Relaxed structures from a DFT study of SiBr(CH3)2 adsorbed on W(110)

They can include metastable forms and reference structures, such as a clean host or a free molecule. Learned potentials proposed many of the starting structures, and made any amorphous part.

A slab (BrC2H6SiW64), relaxed in rev-vdW-DF2 with the first 32 atoms held:
74
Lattice="10.9878 0 0 -3.6626 10.3594 0 0 0 27.5" pbc="T T F"
W 0 0 6
W 2.747 0 6
W 5.494 0 6
W 8.241 0 6
W -0.916 2.59 6
W 1.831 2.59 6
W 4.578 2.59 6
W 7.325 2.59 6
W -1.831 5.18 6
W 0.916 5.18 6
W 3.663 5.18 6
W 6.41 5.18 6
W -2.747 7.769 6
W 0 7.769 6
W 2.747 7.769 6
W 5.494 7.769 6
W 0.916 1.295 8.243
W 3.663 1.295 8.243
W 6.41 1.295 8.243
W 9.156 1.295 8.243
W 0 3.885 8.243
W 2.747 3.885 8.243
W 5.494 3.885 8.243
W 8.241 3.885 8.243
W -0.916 6.475 8.243
W 1.831 6.475 8.243
W 4.578 6.475 8.243
W 7.325 6.475 8.243
W -1.831 9.064 8.243
W 0.916 9.064 8.243
W 3.663 9.064 8.243
W 6.41 9.064 8.243
W 0 0.01 10.49
W 8.233 0.01 10.498
W 1.829 2.586 10.48
W 4.576 2.587 10.493
W 7.318 2.595 10.504
W 10.059 2.592 10.498
W -1.831 5.192 10.474
W 0.925 5.176 10.495
W 3.665 5.168 10.493
W 6.418 5.189 10.489
W -2.744 7.771 10.488
W 0.008 7.763 10.495
W 2.751 7.766 10.498
W 5.505 7.788 10.454
W -0.917 10.352 10.486
W 1.821 10.355 10.473
W 0.903 1.288 12.644
W 3.671 1.28 12.644
W -0.019 3.885 12.62
W 6.393 9.049 12.644
W 3.65 9.066 12.649
W 6.368 1.3 12.688
W 9.209 1.252 12.691
W 2.726 3.836 12.729
W 5.441 3.911 12.707
W 8.21 3.919 12.681
W -0.902 6.469 12.653
W 1.844 6.503 12.691
W 4.583 6.529 12.675
W 7.326 6.457 12.651
W -1.834 9.059 12.654
W 0.921 9.067 12.654
H 1.767 3.566 14.71
Si 4.033 5.096 14.671
Br 7.879 2.204 14.776
C 2.47 4.171 15.35
H 1.817 4.918 15.828
H 2.848 3.45 16.093
H 5.892 5.969 16.099
C 4.986 5.38 16.287
H 5.269 4.407 16.723
H 4.351 5.911 17.013

A slab (BrC2H6SiW64), relaxed in rev-vdW-DF2 with the first 32 atoms held:
74
Lattice="10.9878 0 0 -3.6626 10.3594 0 0 0 27.5" pbc="T T F"
W 0 0 6
W 2.747 0 6
W 5.494 0 6
W 8.241 0 6
W -0.916 2.59 6
W 1.831 2.59 6
W 4.578 2.59 6
W 7.325 2.59 6
W -1.831 5.18 6
W 0.916 5.18 6
W 3.663 5.18 6
W 6.41 5.18 6
W -2.747 7.769 6
W 0 7.769 6
W 2.747 7.769 6
W 5.494 7.769 6
W 0.916 1.295 8.243
W 3.663 1.295 8.243
W 6.41 1.295 8.243
W 9.156 1.295 8.243
W 0 3.885 8.243
W 2.747 3.885 8.243
W 5.494 3.885 8.243
W 8.241 3.885 8.243
W -0.916 6.475 8.243
W 1.831 6.475 8.243
W 4.578 6.475 8.243
W 7.325 6.475 8.243
W -1.831 9.064 8.243
W 0.916 9.064 8.243
W 3.663 9.064 8.243
W 6.41 9.064 8.243
W 5.497 0.015 10.472
W 8.246 0 10.495
W -0.915 2.591 10.494
W 1.825 2.586 10.475
W 4.573 2.595 10.487
W 7.322 2.591 10.488
W 0.918 5.177 10.517
W 3.669 5.202 10.472
W 6.41 5.179 10.482
W 9.157 5.17 10.483
W -2.746 7.766 10.488
W 0.005 7.768 10.496
W 2.735 7.781 10.495
W 5.493 7.769 10.486
W -3.659 10.353 10.49
W -0.906 10.353 10.486
W 0.925 1.285 12.639
W 8.221 3.881 12.64
W 4.581 6.47 12.649
W 3.669 9.063 12.647
W 3.663 1.283 12.659
W 6.407 1.288 12.651
W 9.142 1.286 12.653
W 2.772 3.85 12.683
W -0.022 3.861 12.722
W 5.492 3.881 12.659
W -0.961 6.489 12.659
W 1.873 6.452 12.726
W 7.323 6.476 12.656
W -1.876 9.095 12.657
W 0.913 9.094 12.674
W 6.405 9.056 12.667
H -0.771 3.724 14.798
Si 1.811 4.521 14.82
Br 0.465 7.534 14.784
C 0.064 4.063 15.472
H -0.362 4.908 16.036
H 0.212 3.205 16.15
H 3.734 5.371 16.157
C 2.736 4.985 16.401
H 2.849 4.089 17.032
H 2.182 5.742 16.979

A slab (BrC2H6SiW64), relaxed in rev-vdW-DF2 with the first 32 atoms held:
74
Lattice="10.9878 0 0 -3.6626 10.3594 0 0 0 27.5" pbc="T T F"
W 0 0 6
W 2.747 0 6
W 5.494 0 6
W 8.241 0 6
W -0.916 2.59 6
W 1.831 2.59 6
W 4.578 2.59 6
W 7.325 2.59 6
W -1.831 5.18 6
W 0.916 5.18 6
W 3.663 5.18 6
W 6.41 5.18 6
W -2.747 7.769 6
W 0 7.769 6
W 2.747 7.769 6
W 5.494 7.769 6
W 0.916 1.295 8.243
W 3.663 1.295 8.243
W 6.41 1.295 8.243
W 9.156 1.295 8.243
W 0 3.885 8.243
W 2.747 3.885 8.243
W 5.494 3.885 8.243
W 8.241 3.885 8.243
W -0.916 6.475 8.243
W 1.831 6.475 8.243
W 4.578 6.475 8.243
W 7.325 6.475 8.243
W -1.831 9.064 8.243
W 0.916 9.064 8.243
W 3.663 9.064 8.243
W 6.41 9.064 8.243
W 0.001 -0.001 10.491
W 5.492 0.007 10.485
W 8.242 0.002 10.491
W 1.835 2.59 10.485
W 4.576 2.592 10.49
W 7.324 2.59 10.492
W 10.071 2.588 10.491
W 0.915 5.178 10.488
W 3.658 5.183 10.49
W 6.407 5.181 10.49
W 9.149 5.179 10.485
W -2.743 7.766 10.491
W 0 7.77 10.494
W 2.748 7.771 10.488
W 5.495 7.766 10.485
W -0.911 10.357 10.491
W -0.016 3.858 12.632
W 1.865 6.451 12.638
W 3.682 9.088 12.632
W 0.912 1.288 12.66
W 3.659 1.282 12.656
W 6.411 1.304 12.661
W 9.155 1.296 12.667
W 2.741 3.878 12.676
W 5.495 3.884 12.651
W 8.233 3.881 12.661
W -0.939 6.475 12.674
W 4.582 6.483 12.676
W 7.336 6.482 12.656
W -1.852 9.079 12.656
W 0.907 9.087 12.673
W 6.415 9.07 12.66
Br 0.728 7.255 14.928
H 2.9 4.267 14.985
H 4.271 6.204 14.989
H 1.339 3.895 15.846
H 4.1 7.797 15.852
C 2.352 4.303 15.967
C 4.052 6.706 15.971
H 2.905 3.627 16.645
Si 2.396 6.073 16.683
H 4.871 6.408 16.651

A slab (BrC2H6SiW64), relaxed in rev-vdW-DF2 with the first 32 atoms held:
74
Lattice="10.9878 0 0 -3.6626 10.3594 0 0 0 27.5" pbc="T T F"
W 0 0 6
W 2.747 0 6
W 5.494 0 6
W 8.241 0 6
W -0.916 2.59 6
W 1.831 2.59 6
W 4.578 2.59 6
W 7.325 2.59 6
W -1.831 5.18 6
W 0.916 5.18 6
W 3.663 5.18 6
W 6.41 5.18 6
W -2.747 7.769 6
W 0 7.769 6
W 2.747 7.769 6
W 5.494 7.769 6
W 0.916 1.295 8.243
W 3.663 1.295 8.243
W 6.41 1.295 8.243
W 9.156 1.295 8.243
W 0 3.885 8.243
W 2.747 3.885 8.243
W 5.494 3.885 8.243
W 8.241 3.885 8.243
W -0.916 6.475 8.243
W 1.831 6.475 8.243
W 4.578 6.475 8.243
W 7.325 6.475 8.243
W -1.831 9.064 8.243
W 0.916 9.064 8.243
W 3.663 9.064 8.243
W 6.41 9.064 8.243
W 2.734 0.012 10.488
W 10.978 0.008 10.503
W -0.9 2.583 10.489
W 1.828 2.595 10.501
W 4.585 2.586 10.487
W 7.335 2.582 10.504
W -1.828 5.177 10.494
W 0.924 5.203 10.455
W 3.668 5.174 10.491
W 6.415 5.172 10.488
W -2.747 7.77 10.486
W -0.004 7.776 10.484
W 2.749 7.759 10.476
W 5.492 7.766 10.49
W 4.564 10.348 10.478
W 1.832 10.357 10.491
W 3.671 1.294 12.643
W 1.822 6.463 12.631
W -1.832 9.047 12.648
W 0.895 9.059 12.637
W 6.348 1.337 12.69
W 9.143 1.255 12.702
W 0.032 3.946 12.655
W 2.771 3.886 12.656
W 5.511 3.89 12.664
W 8.247 3.901 12.672
W -0.922 6.476 12.666
W 4.583 6.481 12.662
W 7.326 6.46 12.662
W 3.68 9.042 12.661
W 6.451 9.011 12.651
W 0.92 1.273 12.757
Si -0.573 2.498 14.622
Br 7.598 0.32 14.783
H 1.58 0.798 14.796
C 0.823 1.379 15.4
H 8.596 3.639 15.912
H 0.326 0.611 16.014
H 1.444 2.042 16.023
C 9.507 3.082 16.18
H 9.232 2.232 16.824
H -0.821 3.754 16.75

A slab (BrC2H6SiW64), relaxed in rev-vdW-DF2 with the first 32 atoms held:
74
Lattice="10.9878 0 0 -3.6626 10.3594 0 0 0 27.5" pbc="T T F"
W 0 0 6
W 2.747 0 6
W 5.494 0 6
W 8.241 0 6
W -0.916 2.59 6
W 1.831 2.59 6
W 4.578 2.59 6
W 7.325 2.59 6
W -1.831 5.18 6
W 0.916 5.18 6
W 3.663 5.18 6
W 6.41 5.18 6
W -2.747 7.769 6
W 0 7.769 6
W 2.747 7.769 6
W 5.494 7.769 6
W 0.916 1.295 8.243
W 3.663 1.295 8.243
W 6.41 1.295 8.243
W 9.156 1.295 8.243
W 0 3.885 8.243
W 2.747 3.885 8.243
W 5.494 3.885 8.243
W 8.241 3.885 8.243
W -0.916 6.475 8.243
W 1.831 6.475 8.243
W 4.578 6.475 8.243
W 7.325 6.475 8.243
W -1.831 9.064 8.243
W 0.916 9.064 8.243
W 3.663 9.064 8.243
W 6.41 9.064 8.243
W 2.75 0 10.485
W 5.492 0.002 10.49
W 8.24 0 10.492
W 1.831 2.588 10.488
W 4.573 2.593 10.49
W 7.323 2.591 10.49
W 10.065 2.589 10.485
W -1.828 5.176 10.491
W 0.916 5.18 10.494
W 3.664 5.181 10.488
W 6.41 5.176 10.485
W -2.746 7.769 10.491
W 0.005 7.767 10.491
W 2.745 7.777 10.485
W 5.495 7.771 10.491
W 7.324 10.358 10.491
W 0.9 1.268 12.632
W 2.781 3.861 12.639
W 4.598 6.499 12.632
W 3.656 1.288 12.677
W 6.411 1.294 12.65
W 9.149 1.291 12.661
W -0.023 3.885 12.673
W 5.498 3.893 12.676
W 8.252 3.893 12.656
W -0.936 6.489 12.656
W 1.823 6.497 12.673
W 7.331 6.48 12.66
W -1.834 9.057 12.66
W 0.912 9.052 12.656
W 3.664 9.073 12.661
W 6.409 9.065 12.667
Br 1.644 4.662 14.928
H 3.852 1.655 14.982
H 5.217 3.597 14.988
H 2.27 1.299 15.813
H 5.021 5.2 15.833
C 3.283 1.701 15.952
C 4.981 4.109 15.961
H 3.818 1.024 16.643
Si 3.324 3.472 16.667
H 5.795 3.826 16.653
